Relaxed structures: WTeSe on WSeTe

In the stack, the two sheets are strained by up to about 3% to share a cell.

The stack (14 Se, 14 Te and 14 W atoms), relaxed in r2SCAN+rVV10:
42
Lattice="9.0488 0 0 -4.5244 7.8365 0 0 0 24.6667" pbc="T T F"
Se 3.878 0.747 7
Se 0.647 1.865 6.999
Se 6.463 2.985 7
Se 3.232 4.105 6.999
Se 0 5.224 7
Se -3.232 6.344 7
Se 2.586 7.464 7
W 0 0 8.614
W 5.817 1.119 8.614
W 2.586 2.24 8.613
W -0.647 3.357 8.613
W 5.172 4.478 8.614
W 1.94 5.598 8.613
W -1.294 6.718 8.613
Te 3.878 0.747 10.475
Te 0.65 1.866 10.471
Te 6.464 2.983 10.474
Te 3.233 4.107 10.472
Te -0.002 5.223 10.467
Te -3.232 6.343 10.474
Te 2.583 7.465 10.473
Se 5.482 0.918 14.192
Se -0.34 2.037 14.196
Se 2.895 3.151 14.196
Se 6.126 4.276 14.194
Se 0.311 5.395 14.2
Se 3.543 6.512 14.194
Se -2.274 7.635 14.193
W 0.309 0.17 15.809
W 3.542 1.289 15.81
W 6.773 2.409 15.81
W 0.957 3.528 15.81
W 4.188 4.648 15.81
W -1.63 5.768 15.809
W 1.604 6.888 15.81
Te 5.481 0.916 17.667
Te -0.336 2.036 17.667
Te 2.895 3.155 17.667
Te 6.127 4.275 17.667
Te 0.31 5.394 17.667
Te 3.542 6.514 17.667
Te -2.276 7.633 17.667
